Relaxed crystal structures

Ba3In4O9 (R32), relaxed in r2SCAN:
{"group": "R32", "cell": {"a": 5.91, "c": 24.476}, "sites": [["Ba", "3a", 0, 0, 0], ["Ba", "6c", 0, 0, 0.4196], ["In", "6c", 0, 0, 0.1593], ["In", "6c", 0, 0, 0.2822], ["O", "9d", 0.4595, 0, 0], ["O", "18f", 0.0129, 0.5396, 0.4434]]}

Ba6In2O9 (I4/m), relaxed in r2SCAN:
{"group": "I4/m", "cell": {"a": 7.371, "c": 12.168}, "sites": [["Ba", "4e", 0, 0, 0.2532], ["Ba", "8h", 0.1653, 0.6848, 0], ["In", "4d", 0, 0.5, 0.25], ["O", "2a", 0, 0, 0], ["O", "16i", 0.1051, 0.6882, 0.6413]]}

Ba6In2O8(O2) (I4/m), relaxed in r2SCAN:
{"group": "I4/m", "cell": {"a": 7.504, "c": 12.221}, "sites": [["Ba", "4e", 0, 0, 0.2686], ["Ba", "8h", 0.1683, 0.6882, 0], ["In", "4d", 0, 0.5, 0.25], ["O", "4e", 0, 0, 0.06], ["O", "16i", 0.0905, 0.6885, 0.638]]}
